Relaxed structures: Tl3Co on amorphous HfO2

The learned potential PET-MAD made the oxide and the electrode by melting and quenching. DFT then relaxed the atoms toward forces of 0.1 eV/Å.

A periodic stack of oxide and electrode (Co13Hf42O84Tl37), relaxed in r2SCAN:
176
Lattice="10.5 0 0 0 10.5 0 0 0 27.4389" pbc="T T T"
Hf 4.113 5.263 0.02
O 9.104 2.631 0.079
Hf 5.663 10.188 0.295
O 1.463 1.728 0.803
O 7.201 8.749 0.779
Hf 7.134 6.611 0.923
O 0.359 7.295 1.049
O 5.758 5.239 1.427
O 9.249 0.321 1.517
O 3.606 3.826 1.528
O 0.831 4.213 1.498
O 3.344 6.411 1.539
O 2.075 9.455 1.592
O 4.814 9.027 1.722
Hf 0.056 9.197 1.874
O 6.235 0.671 2.064
O 8.728 5.968 2.165
Hf 2.153 2.771 2.434
Hf 0.183 5.803 2.46
Hf 3.28 8.207 2.643
O 6.724 7.223 2.854
Hf 7.017 9.212 2.896
Hf 4.504 4.969 2.979
O 9.057 8.417 3.037
Hf 9.316 1.44 3.292
O 3.166 1.258 3.377
O 1.375 7.196 3.445
O 0.542 2.566 3.636
O 0.269 10.339 3.574
Hf 5.16 1.265 3.655
O 5.485 3.32 3.677
O 2.778 4.198 3.989
O 4.322 6.764 3.984
O 8.06 0.147 4.107
O 8.216 2.934 4.073
Hf 8.295 6.688 4.192
O 5.459 9.834 4.217
O 9.881 5.215 4.29
O 2.678 9.153 4.482
Hf 1.666 0.519 4.954
O 7.471 8.431 5.028
O 6.735 5.624 5.077
O 9.92 7.601 5.441
Hf 1.478 7.73 5.388
Hf 9.346 9.612 5.43
O 10.084 1.301 5.457
Hf 6.649 3.496 5.457
Hf 9.865 3.462 5.463
O 5.957 1.5 5.579
Hf 4.872 6.512 5.867
O 2.652 1.949 5.961
Hf 2.755 3.92 5.987
Hf 6.328 9.83 6.086
O 2.812 6.385 6.174
O 0.869 9.58 6.184
O 4.788 4.428 6.256
O 0.891 4.11 6.526
O 8.264 3.654 6.594
O 5.292 8.236 6.704
O 8.135 10.041 6.911
Tl 3.302 1.974 9.068
Tl 9.859 2.773 9.32
Tl 3.425 5.035 9.323
Tl 8.417 9.074 9.414
Tl 5.476 10.333 9.388
Tl 5.542 7.22 9.546
Tl 0.662 7.358 9.886
Tl 2.895 9.332 10.753
Tl 6.277 4.081 10.942
Tl 7.597 1.243 11.148
Tl 0.578 4.801 11.476
Tl 1.376 1.344 11.56
Tl 8.389 6.271 11.695
Tl 3.242 6.585 12.331
Co 8.652 3.466 12.389
Tl 3.474 3.426 12.522
Tl 6.096 8.268 12.562
Tl 10.198 9.198 12.595
Co 9.526 1.202 12.85
Tl 4.876 0.773 13.045
Co 0.301 3.003 13.343
Co 0.601 6.93 13.535
Co 1.67 4.867 14.042
Co 9.732 4.941 14.023
Tl 6.635 4.303 14.122
Tl 2.657 9.37 14.078
Tl 7.673 0.177 14.303
Co 8.879 2.734 14.592
Co 4.066 5.041 14.559
Tl 8.647 7.412 14.797
Co 2.485 6.841 14.961
Tl 0.253 0.784 15.384
Tl 5.131 7.353 15.363
Tl 3.23 2.368 15.544
Co 0.548 3.531 15.585
Co 0.68 8.423 15.608
Co 0.437 6.059 15.705
Co 2.393 4.859 16.252
Tl 6.582 2.054 16.468
Tl 8.875 4.54 16.684
Tl 7.008 9.296 17.008
Tl 3.936 10.223 16.993
Tl 4.822 4.578 17.23
Tl 2.12 6.982 17.69
Tl 9.366 7.445 17.919
Tl 0.944 9.783 18.14
Tl 9.271 1.683 18.249
Tl 1.509 3.318 18.158
Tl 5.09 7.336 19.003
Tl 7.113 4.281 19.372
O 5.936 1.177 20.139
O 8.721 10.041 20.595
O 0.518 4.832 21.018
O 6.068 8.634 21.023
O 3.438 3.836 21.189
O 8.016 6.243 21.188
Hf 4.66 2.115 21.26
Hf 1.513 3.143 21.273
O 5.318 6.133 21.278
Hf 6.924 10.361 21.293
Hf 10.453 10.147 21.482
O 2.842 1.373 21.615
O 0.13 1.647 21.698
O 1.859 9.407 21.914
Hf 9.623 5.668 22.115
O 10.224 7.939 22.232
O 5.754 3.494 22.279
Hf 6.668 7.229 22.306
O 5.078 0.496 22.622
Hf 4.37 5.097 22.607
O 7.586 1.152 22.782
O 9.089 3.749 22.811
O 2.604 5.92 23.021
Hf 1.642 7.688 23.03
Hf 3.221 10.467 23.08
O 1.402 3.163 23.343
O 7.373 9.106 23.266
Hf 7.314 3.029 23.376
O 10.064 10.411 23.444
O 3.446 8.556 23.699
O 8.33 6.64 23.761
Hf 10.259 2.009 23.854
O 0.296 5.924 23.86
O 5.342 6.61 23.857
Hf 9.291 8.487 24.205
O 3.806 3.901 24.26
Hf 6.944 0.195 24.632
Hf 1.832 4.721 24.674
O 0.878 8.402 24.676
O 5.924 2.05 24.793
O 2.9 0.845 24.857
O 7.447 4.309 24.901
O 8.451 1.884 24.986
O 10.336 3.7 25.193
Hf 9.156 5.509 25.367
Hf 4.441 7.751 25.364
O 8.495 9.793 25.538
Hf 4.108 2.433 25.633
O 5.561 9.489 25.662
O 0.454 1.327 25.904
O 2.963 6.269 25.866
O 9.497 7.403 25.967
O 2.494 3.568 26.381
Hf 7.292 3.184 26.546
O 0.615 5.464 26.476
O 2.81 8.766 26.484
Hf 1.037 7.501 26.594
O 5.308 3.617 26.821
Hf 2.111 0.133 26.916
Hf 9.224 0.603 26.916
O 7.08 0.985 26.89
O 5.44 6.755 26.851
Hf 0.528 3.29 27.127
O 8.052 5.144 27.103
O 4.028 0.893 27.218
O 0.248 9.591 27.214

A periodic stack of oxide and electrode (Co13Hf42O84Tl37), relaxed in r2SCAN:
176
Lattice="10.5 0 0 0 10.5 0 0 0 27.1533" pbc="T T T"
Hf 5.388 1.923 0.047
O 0.579 10.273 0.049
O 6.588 7.566 0.234
O 4.475 0.04 0.414
O 9.157 6.823 0.365
Hf 7.471 9.384 0.491
O 7.06 0.797 0.868
O 0.875 4.569 0.927
Hf 2.332 6.285 0.933
O 3.675 7.879 1.006
O 3.734 2.265 1.383
O 9.157 9.225 1.672
O 6.707 5.56 1.846
O 2.204 10.282 1.786
O 9.36 1.999 1.894
O 3.972 5.444 1.866
Hf 5.336 7.152 1.852
Hf 0.17 0.225 1.981
O 5.991 2.833 1.971
O 1.212 7.215 2.224
O 6.295 8.958 2.226
Hf 9.754 7.232 2.349
Hf 3.992 0.385 2.399
Hf 0.085 3.633 2.582
O 9.246 5.224 2.667
Hf 7.432 1.703 2.763
Hf 4.101 3.632 2.797
O 0.936 1.786 3.137
O 2.109 4.104 3.329
O 8.142 7.375 3.578
O 5.827 0.496 3.732
Hf 7.385 5.41 3.759
O 3.581 9.428 3.804
O 0.336 9.631 3.761
O 8.37 0.244 4.006
O 3.59 1.798 3.951
O 8.012 3.285 4.011
O 5.715 6.944 3.972
Hf 7.064 9.13 4.162
O 5.429 4.202 4.316
O 0.281 6.94 4.491
O 0.13 3.896 4.708
O 2.923 6.784 4.786
Hf 1.9 8.638 4.769
Hf 1.742 2.215 4.911
Hf 1.596 5.289 5.198
Hf 9.829 10.285 5.436
Hf 4.272 0.127 5.465
O 2.079 0.352 5.518
O 8.45 5.488 5.596
Hf 4.65 7.298 5.692
O 8.478 8.786 5.727
O 5.758 9.108 5.67
O 10.093 1.745 5.852
Hf 8.804 3.423 5.857
O 2.79 3.766 5.881
Hf 5.06 3.71 6.223
Hf 9.697 7.084 6.178
O 0.483 8.806 6.302
O 3.359 8.798 6.313
O 4.655 1.727 6.516
O 6.986 3.324 6.596
O 4.941 5.695 6.755
O 0.582 5.787 6.809
Tl 7.895 0.5 8.244
Tl 2.08 9.371 8.626
Tl 0.839 2.19 8.777
Tl 4.969 0.348 9.231
Tl 9.432 7.756 9.472
Tl 8.206 3.746 9.582
Tl 3.764 3.168 10.048
Tl 4.449 7.36 10.027
Tl 0.811 4.954 10.42
Tl 10.015 0.117 10.645
Tl 7.035 9.317 10.978
Tl 2.7 0.729 11.636
Tl 6.607 2.048 11.63
Tl 1.543 7.773 11.624
Tl 5.524 5.067 11.855
Tl 8.585 5.927 11.937
Co 9.383 8.689 12.362
Tl 10.083 2.636 12.461
Tl 2.606 4.064 12.837
Co 8.396 0.328 12.98
Tl 4.715 8.414 13.103
Co 0.33 10.396 13.176
Co 7.315 8.76 13.505
Co 2.454 9.589 13.594
Co 6.077 0.239 13.752
Co 6.62 6.614 13.752
Co 0.556 8.161 13.985
Co 8.92 7.122 14.209
Tl 0.585 5.636 14.621
Co 9.256 9.384 14.574
Tl 7.802 2.231 14.686
Tl 4.777 2.331 14.688
Tl 1.8 1.555 14.955
Co 4.029 10.31 14.984
Tl 4.673 5.597 15.112
Co 2.749 3.909 15.498
Co 0.838 9.824 15.488
Tl 7.835 5.149 15.675
Tl 2.743 8.05 15.781
Tl 6.497 9.519 16.141
Tl 9.441 0.555 16.754
Tl 9.089 7.912 16.846
Tl 0.423 3.428 16.928
Tl 3.848 0.136 17.578
Tl 2.326 5.824 17.667
Tl 3.963 3.207 17.874
Tl 7.855 2.817 18.049
Tl 1.241 8.872 18.593
Tl 9.544 5.625 18.844
Tl 5.915 5.52 19.294
O 1.659 1.244 20.557
O 8.722 1.529 20.551
O 6.716 9.101 20.551
Hf 3.515 0.72 20.826
O 5.504 1.408 20.919
O 4.552 6.793 21.069
O 0.245 9.48 21.243
Hf 7.248 0.339 21.346
O 4.804 4.066 21.268
O 1.962 4.769 21.393
O 7.403 5.21 21.408
O 3.664 9.423 21.416
Hf 8.364 3.448 21.452
Hf 0.019 0.972 21.617
O 10.288 3.203 21.71
Hf 5.35 8.464 21.777
O 9.755 6.37 21.997
Hf 3.611 5.438 22.148
Hf 5.222 2.743 22.58
Hf 0.114 8.135 22.611
O 8.765 0.008 22.726
O 3.606 1.444 22.741
O 7.264 2.279 22.685
Hf 0.498 4.854 22.671
O 1.755 6.858 22.901
O 6.159 10.104 22.961
Hf 7.908 6.186 23.116
O 6.201 7.383 23.341
O 0.848 1.091 23.459
O 8.801 4.333 23.468
O 3.667 3.756 23.577
O 8.883 7.946 23.689
O 6.131 4.21 23.994
O 4.019 6.219 24.13
O 1.269 3.818 24.18
Hf 7.503 0.013 24.444
Hf 2.473 2.087 24.37
O 0.653 8.76 24.521
Hf 7.72 3.137 24.908
O 0.217 6.035 24.915
Hf 2.244 7.041 24.895
O 8.93 1.507 24.955
O 6.373 1.535 25.208
Hf 0.147 0.411 25.346
Hf 4.544 4.474 25.31
O 7.755 6.471 25.283
Hf 5.567 7.603 25.307
O 2.367 0.309 25.431
O 3.701 8.385 25.48
Hf 9.636 7.616 25.634
O 6.442 9.355 25.722
O 3.924 2.632 25.865
O 8.906 9.573 25.925
O 0.818 2.268 26.014
Hf 0.485 4.206 26.087
O 2.545 5.338 26.149
O 8.933 4.173 26.298
O 5.343 5.926 26.432
O 6.409 3.704 26.536
O 1.449 7.703 26.721
Hf 2.637 9.562 26.986
Hf 7.417 5.525 27.079

A periodic stack of oxide and electrode (Co13Hf42O84Tl37), relaxed in r2SCAN:
176
Lattice="10.5 0 0 0 10.5 0 0 0 27.2675" pbc="T T T"
O 1.19 0.623 0.079
O 6.476 0.946 0.072
Hf 1.257 4.275 0.431
O 7.862 3.019 0.781
Hf 6.122 9.586 0.852
O 7.169 5.53 1.191
O 9.708 6.21 1.163
O 4.787 2.821 1.331
O 10.332 3.156 1.312
O 1.899 6.152 1.324
Hf 10.3 0.9 1.501
O 7.516 8.072 1.539
O 4.159 0.16 1.589
O 4.472 6.313 1.598
O 2.252 8.987 1.706
O 9.992 9.337 1.761
Hf 6.55 1.929 1.887
O 2.507 3.816 2.015
Hf 0.586 7.66 2.038
Hf 8.735 4.423 2.075
O 7.373 0.07 2.206
O 5.323 8.621 2.516
O 1.511 1.143 2.577
Hf 6.254 6.735 2.622
Hf 3.454 2.164 2.905
Hf 3.21 5.468 3.095
O 8.004 2.695 3.217
Hf 3.595 9.22 3.211
Hf 8.446 9.318 3.346
O 9.735 0.552 3.623
O 5.402 1.514 3.556
O 7.269 5.165 3.626
O 2.369 7.471 3.56
O 9.922 4.897 3.667
O 10.075 7.669 3.817
O 4.277 3.827 4.036
O 7.497 7.725 4.112
O 3.283 0.436 4.225
O 4.868 6.365 4.183
Hf 1.099 0.779 4.577
O 1.997 2.674 4.59
O 1.981 5.275 4.738
O 7.509 0.017 4.917
Hf 8.705 6.21 4.887
Hf 8.413 1.858 4.963
O 4.872 9.081 5.216
Hf 5.32 0.649 5.35
O 1.235 9.404 5.28
Hf 6.38 4.342 5.358
Hf 1.415 7.371 5.376
Hf 0.337 4.093 5.474
O 10.304 2.012 5.674
O 8.589 4.062 5.667
O 6.617 2.353 5.799
Hf 3.284 3.554 5.99
Hf 5 7.215 6.014
O 6.974 6.152 6.095
O 10.367 6.172 6.078
O 4.085 1.81 6.393
O 3.068 7.251 6.428
O 4.774 4.86 6.476
O 1.609 3.875 6.998
Tl 7.333 10.016 8.117
Tl 10.498 0.146 8.653
Tl 2.635 8.637 9.056
Tl 10.395 3.258 9.232
Tl 3.625 5.108 9.24
Tl 5.636 7.57 9.172
Tl 7.189 2.309 9.781
Tl 0.709 6.092 9.941
Tl 8.592 7.67 9.947
Tl 4.876 10.104 10.746
Tl 2.285 1.633 10.91
Tl 7.737 5.208 11.491
Tl 9.548 1.118 11.639
Tl 0.634 8.848 11.564
Tl 4.942 3.466 11.754
Co 6.513 1.065 12.116
Tl 3.15 6.591 12.151
Tl 7.665 9.191 12.378
Tl 0.495 4.196 12.472
Co 4.19 1.117 12.835
Co 7.827 2.925 12.788
Tl 9.685 7.039 13.646
Tl 3.105 9.357 13.697
Tl 5.815 7.051 13.776
Co 7.89 0.894 14.042
Co 5.934 2.145 14.035
Co 9.817 2.317 14.014
Co 6.463 4.484 14.014
Co 5.754 10.227 13.999
Tl 1.894 1.879 14.138
Co 8.909 4.614 14.073
Tl 3.852 4.349 14.702
Tl 10.41 10.079 14.725
Co 7.805 2.876 15.155
Co 4.198 1.399 15.267
Tl 1.735 6.468 15.444
Tl 7.592 9.047 15.731
Co 6.437 0.951 15.96
Co 5.689 3.195 16.18
Tl 10.482 3.807 16.177
Tl 7.44 5.299 16.351
Tl 4.436 9.624 16.589
Tl 8.878 1.283 17.08
Tl 9.669 7.221 17.248
Tl 2.832 2.591 17.291
Tl 1.262 10.347 17.911
Tl 4.768 4.98 18.001
Tl 5.737 1.548 18.36
Tl 2.793 7.365 18.498
Tl 6.519 7.999 18.626
O 1.194 6.569 20.704
O 4.478 4.092 20.753
O 4.062 7.648 20.793
O 1.033 10.017 20.774
O 1.456 2.948 20.96
O 6.764 6.255 21.036
Hf 5.031 2.295 21.187
O 7.057 2.764 21.182
O 9.588 4.702 21.251
O 9.213 8.311 21.532
O 6.311 9.478 21.493
Hf 1.032 4.767 21.611
Hf 0.69 8.218 21.623
Hf 4.638 5.901 21.706
O 3.625 0.779 21.815
Hf 1.06 1.227 21.798
Hf 7.75 4.644 21.806
Hf 4.358 9.203 22.021
Hf 7.415 7.937 22.132
O 9.641 1.3 22.267
O 2.912 5.382 22.653
Hf 7.759 1.641 22.841
O 2.383 8.833 22.805
O 5.81 4.844 23.031
O 5.62 1.728 23.072
O 5.305 7.49 23.06
O 8.2 6.018 23.392
O 7.995 3.421 23.607
O 0.691 4.602 23.618
O 0.387 7.364 23.568
O 1.783 1.63 23.668
O 7.465 8.672 24.028
O 4.74 9.82 24.015
Hf 3.825 1.193 24.093
O 3.783 3.288 24.541
Hf 2.548 4.914 24.61
O 7.791 0.762 24.667
Hf 6.815 4.885 24.719
Hf 9.923 5.896 24.659
Hf 1.686 8.502 24.687
O 0.06 9.98 24.703
Hf 5.634 8.27 24.941
O 3.232 6.935 25.025
O 2.502 10.276 25.205
Hf 8.744 9.573 25.416
Hf 0.781 1.372 25.457
O 9.801 2.611 25.585
O 6.2 6.465 25.812
O 9.429 7.632 25.847
O 6.228 3.323 25.86
O 8.505 5.152 25.94
O 0.975 5.492 25.984
O 4.103 1.168 26.187
Hf 7.977 2.121 26.246
O 1.97 2.921 26.407
O 7.092 8.803 26.488
Hf 4.353 3.063 26.615
O 3.465 4.931 26.644
O 1.858 8.269 26.727
O 4.543 8.642 26.886
O 9.122 0.481 26.967
Hf 8.024 6.834 27.15
Hf 3.32 6.87 27.19
Hf 2.914 10.081 27.264

A periodic stack of oxide and electrode (Co13Hf42O84Tl37), relaxed in r2SCAN:
176
Lattice="10.5 0 0 0 10.5 0 0 0 27.1687" pbc="T T T"
O 9.369 7.55 0.146
O 9.928 10.053 0.065
Hf 5.918 3.698 0.241
O 5.148 10.22 0.294
Hf 3.595 6.376 0.385
Hf 3.567 1.242 0.484
Hf 7.685 6.421 0.733
O 1.63 0.616 0.793
O 9.449 5.236 1.087
O 7.571 9.503 1.118
O 9.363 2.091 1.17
O 1.827 5.755 1.347
O 3.49 8.201 1.397
O 4.346 4.855 1.606
O 5.84 7.007 1.601
Hf 7.524 1.097 1.683
O 5.65 2.163 1.695
O 7.091 4.631 1.849
O 1.022 8.727 1.797
Hf 5.435 9.057 1.882
O 3.117 2.648 1.982
Hf 9.529 8.819 2.038
O 3.752 0.172 2.411
Hf 9.225 3.766 2.38
O 8.319 7.245 2.584
Hf 2.366 4.45 2.761
O 0.619 3.196 2.893
O 9.042 10.478 2.984
O 6.253 0.121 3.114
Hf 2.505 9.223 3.119
O 7.912 2.418 3.164
Hf 5.634 5.194 3.192
Hf 4.502 1.921 3.423
O 4.664 8.703 3.794
O 3.745 5.528 4.049
O 1.446 0.157 4.109
O 10.052 8.293 4.148
O 8.847 4.735 4.217
O 5.827 3.47 4.267
O 2.95 3.052 4.429
O 1.206 5.179 4.387
Hf 1.097 2.047 4.502
O 6.235 6.493 4.611
Hf 8.219 7.045 4.551
O 2.402 8 4.819
O 9.674 1.784 5.012
Hf 9.217 10.246 5.025
O 7.655 8.861 5.08
Hf 5.875 10.033 5.129
O 4.53 0.947 5.151
Hf 7.689 2.737 5.159
Hf 4.344 7.303 5.356
O 7.421 0.825 5.675
Hf 2.632 4.688 5.875
Hf 10.117 4.716 5.928
Hf 0.658 7.77 5.885
O 9.404 6.642 6.104
O 1.05 3.26 6.201
O 5.087 8.737 6.434
O 10.381 9.469 6.462
O 8.511 3.758 6.627
O 3.958 5.92 6.714
O 1.204 5.9 6.792
Tl 3.823 2.315 7.575
Tl 2.822 9.717 7.926
Tl 6.431 5.569 8.014
Tl 5.781 0.989 9.254
Tl 3.091 6.591 9.455
Tl 0.354 3.563 9.642
Tl 6.288 8.193 10.133
Tl 4.906 3.951 10.205
Tl 8.64 1.527 10.539
Tl 10.409 6.664 10.555
Tl 3.712 9.701 10.967
Co 6.666 0.087 11.507
Tl 8.881 8.968 11.705
Tl 0.849 0.302 11.8
Co 4.746 1.609 11.818
Tl 7.721 4.442 11.788
Tl 2.481 2.988 11.906
Co 5.096 3.775 12.843
Tl 4.971 6.342 12.773
Tl 1.904 7.62 12.786
Co 6.319 8.616 12.833
Co 6.665 2.015 13.011
Tl 0.152 4.73 13.223
Co 3.061 0.277 13.28
Co 5.432 0.118 13.446
Co 4.155 8.714 13.675
Co 7.694 10.43 13.709
Tl 9.195 2.119 13.899
Tl 7.991 6.807 13.94
Co 4.339 2.03 14.177
Tl 3.197 4.439 14.76
Co 2.049 9.239 14.933
Tl 9.917 9.65 14.859
Tl 6.541 3.986 15.098
Co 6.326 1.248 15.275
Tl 1.769 1.406 15.306
Co 4.117 10.402 15.318
Tl 0.659 6.841 15.69
Tl 6.502 9.149 15.811
Tl 3.747 7.494 16.053
Tl 0.447 3.766 16.586
Tl 8.189 1.883 17.112
Tl 8.553 5.784 17.057
Tl 4.582 1.782 17.163
Tl 1.738 9.614 17.523
Tl 3.148 4.916 18.031
Tl 5.897 6.994 18.306
Tl 6.347 3.761 18.886
Tl 2.515 1.522 19.372
Tl 10.021 3.016 19.517
O 9.326 0.53 19.872
O 0.518 8 20.292
Hf 0.28 9.877 20.641
O 5.934 1.324 20.973
Hf 7.817 0.859 21.228
O 8.188 2.863 21.255
O 2.094 5.261 21.258
O 4.319 7.369 21.259
O 6.159 4.917 21.4
Hf 0.432 6.445 21.551
O 6.728 9.222 21.634
O 3.717 3.378 21.657
Hf 4.28 5.431 21.65
O 8.829 6.654 21.651
O 3.647 0.054 21.876
O 9.245 9.642 21.973
Hf 1.677 3.388 22.164
Hf 8.012 4.685 22.216
O 10.217 4.585 22.314
Hf 4.818 8.955 22.279
Hf 4.735 1.807 22.449
O 1.108 10.333 22.457
Hf 7.922 8.088 22.814
O 0.26 2.208 23.143
O 1.096 7.225 23.146
O 8.002 0.946 23.238
O 7.311 6.165 23.588
Hf 9.969 0.319 23.65
O 2.926 2.056 23.663
O 4.187 5.736 23.674
O 3.303 8.561 23.799
Hf 2.619 0.01 23.865
O 5.689 2.777 23.928
O 1.803 4.358 23.921
O 5.986 8.226 23.916
O 4.83 0.166 23.97
O 8.214 3.673 24.013
Hf 10.162 3.827 24.449
O 8.985 8.939 24.38
Hf 2.464 6.75 24.457
Hf 7.276 1.948 24.866
O 10.177 5.764 25.02
Hf 5.951 6.275 25.047
O 0.888 10.392 25.111
Hf 3.311 3.548 25.24
O 9.434 1.646 25.292
Hf 5.127 9.413 25.526
O 6.969 10.463 25.585
O 4.315 7.426 25.904
O 3.178 10.151 26.003
O 4.753 4.893 26.149
O 2.402 5.299 26.092
O 1.581 7.532 26.217
Hf 8.337 9.146 26.249
O 2.18 2.372 26.343
O 6.873 7.734 26.313
O 4.645 2.417 26.402
O 7.126 5.168 26.425
O 0.093 3.735 26.463
Hf 0.347 5.794 26.84
Hf 0.203 1.742 26.902
O 7.272 2.322 26.901
Hf 1.419 9.394 26.924

A periodic stack of oxide and electrode (Co13Hf42O84Tl37), relaxed in r2SCAN:
176
Lattice="10.5 0 0 0 10.5 0 0 0 27.4121" pbc="T T T"
Hf 1.383 1.761 0.241
Hf 10.408 9.041 0.416
Hf 7.881 1.647 0.63
O 9.845 2.518 0.662
O 5.881 2.484 0.828
O 7.977 5.513 0.763
O 1.308 10.383 1.085
O 9.03 10.462 1.203
O 0.156 4.985 1.442
O 9.07 7.86 1.352
O 6.477 0.045 1.525
O 1.098 7.923 1.71
O 3.935 9.647 1.694
O 2.675 5.744 1.808
O 6.717 7.614 1.797
O 5.716 4.941 1.944
O 1.373 2.576 2.143
O 7.902 3.091 2.213
Hf 7.977 9.209 2.428
Hf 9.887 3.416 2.621
Hf 2.219 9.289 2.733
O 4.054 1.625 2.809
Hf 5.688 3.089 2.844
Hf 7.354 5.876 2.778
Hf 1.099 6.12 2.852
Hf 5.195 10.491 3.179
O 9.3 5.314 3.552
O 1.544 0.381 3.72
Hf 2.405 2.418 3.781
O 6.647 9.415 4.018
O 9.295 9.574 3.974
O 6.376 1.596 4.056
O 9.454 2.178 4.127
O 4.082 3.659 4.132
O 1.26 4.278 4.061
O 1.541 7.744 4.197
O 3.876 9.323 4.238
O 6.75 4.333 4.326
O 7.685 7.108 4.413
Hf 10.387 0.556 4.942
Hf 7.668 2.534 5.442
O 1.297 2.131 5.534
O 4.933 6.337 5.461
Hf 8.858 5.895 5.592
Hf 7.874 9.124 5.633
Hf 4.816 4.412 5.791
Hf 4.519 8.184 5.784
O 8.389 0.621 5.997
O 0.377 5.952 5.978
O 9.119 3.918 6.105
Hf 1.037 4.037 6.173
Hf 1.001 7.964 6.195
O 0.572 9.861 6.343
O 9.239 7.805 6.359
O 6.128 3.095 6.582
O 2.944 4.297 6.567
O 6.172 8.854 6.636
O 2.88 8.027 6.825
Tl 4.692 0.876 8.113
Tl 1.285 1.094 8.602
Tl 7.598 6.221 8.739
Tl 0.089 7.844 9.198
Tl 10.291 4.4 9.287
Tl 3.224 3.52 9.592
Tl 3.665 8.591 9.659
Tl 6.894 9.518 9.693
Tl 6.232 2.525 10.433
Tl 9.086 1.132 10.688
Tl 5.125 5.658 11.035
Tl 2.014 6.039 10.959
Co 9.358 6.3 11.023
Co 9.098 8.743 11.143
Co 7.22 7.311 11.193
Tl 1.147 10.032 11.409
Tl 4.056 0.614 11.731
Tl 7.87 4.439 12.16
Co 0.383 7.592 12.306
Tl 0.565 3.285 12.407
Tl 4.43 8.275 12.897
Tl 3.727 3.354 12.976
Co 8.714 7.422 12.976
Tl 7.183 9.768 13.021
Co 10.037 5.578 13.347
Co 9.831 9.45 13.335
Co 6.584 6.687 13.366
Co 4.558 5.702 13.793
Tl 2.12 6.335 14.134
Tl 9.486 1.356 14.397
Tl 6.466 2.108 14.507
Co 8.671 3.828 14.604
Tl 1.591 9.736 14.63
Co 6.432 4.774 14.743
Co 10.388 7.503 14.682
Co 8.309 6.138 14.803
Tl 8.631 8.916 15.943
Tl 4.058 0.269 16.021
Tl 4.128 4.318 16.045
Tl 5.848 7.153 16.008
Tl 10.436 5 16.14
Tl 1.683 2.436 16.251
Tl 7.452 4.276 17.131
Tl 0.876 7.772 17.151
Tl 6.534 9.856 18.006
Tl 3.67 8.353 18.228
Tl 5.067 2.406 18.327
Tl 9.738 2.891 18.719
Tl 2.113 5.137 18.828
Tl 5.311 6.001 19.396
O 2.491 2.297 20.754
O 9.044 4.552 20.811
O 8.809 8.435 20.938
O 0.686 6.501 21.138
O 10.464 0.045 21.281
O 7.609 2.127 21.337
O 5.479 7.907 21.265
O 2.148 8.978 21.34
Hf 1.934 0.532 21.398
O 5.254 3.237 21.429
Hf 7.223 4.163 21.4
O 4.079 0.218 21.486
O 6.869 10.174 21.537
Hf 0.121 8.299 21.745
Hf 8.679 0.557 22.141
Hf 5.74 1.295 22.105
O 3.198 5.282 22.107
Hf 3.296 3.347 22.229
Hf 10.278 5.213 22.242
Hf 7.331 8.122 22.203
Hf 4.102 8.842 22.182
O 6.89 6.008 22.252
O 0.937 3.546 22.599
O 9.268 6.911 23.035
O 1.891 0.833 23.353
O 7.884 4.045 23.354
O 4.403 2.051 23.513
O 8.391 9.524 23.474
O 9.574 1.669 23.616
O 7.029 1.182 23.7
O 0.506 8.764 23.686
O 3.091 8.035 23.829
O 5.288 9.424 23.795
O 0.849 5.929 24.006
Hf 2.834 5.877 23.954
O 4.882 6.105 24.105
Hf 0.788 2.523 24.336
Hf 6.842 5.665 24.285
O 2.807 3.738 24.4
O 6.884 7.716 24.433
Hf 1.858 9.736 24.848
Hf 8.035 2.59 24.851
Hf 10.113 7.279 24.996
Hf 7.096 9.958 24.985
O 9.831 3.569 25.214
O 6.078 3.759 25.204
Hf 4.769 7.81 25.297
Hf 4.369 2.643 25.472
O 8.517 5.965 25.673
O 0.999 0.936 25.77
O 5.561 0.986 25.84
O 3.156 6.564 25.985
O 3.54 9.422 26.043
O 8.129 0.889 26.105
O 0.881 8.616 26.13
O 8.829 8.595 26.245
O 5.961 6.291 26.472
O 0.431 6.131 26.578
O 6.068 8.949 26.612
O 7.858 3.39 26.802
O 1.357 3.621 26.769
O 4.101 4.185 26.946
O 3.341 1.541 27.044
Hf 9.694 4.581 27.01
Hf 7.537 7.363 27.245
Hf 2.37 5.308 27.302
Hf 4.669 10.479 27.33
Hf 6.115 4.43 27.403
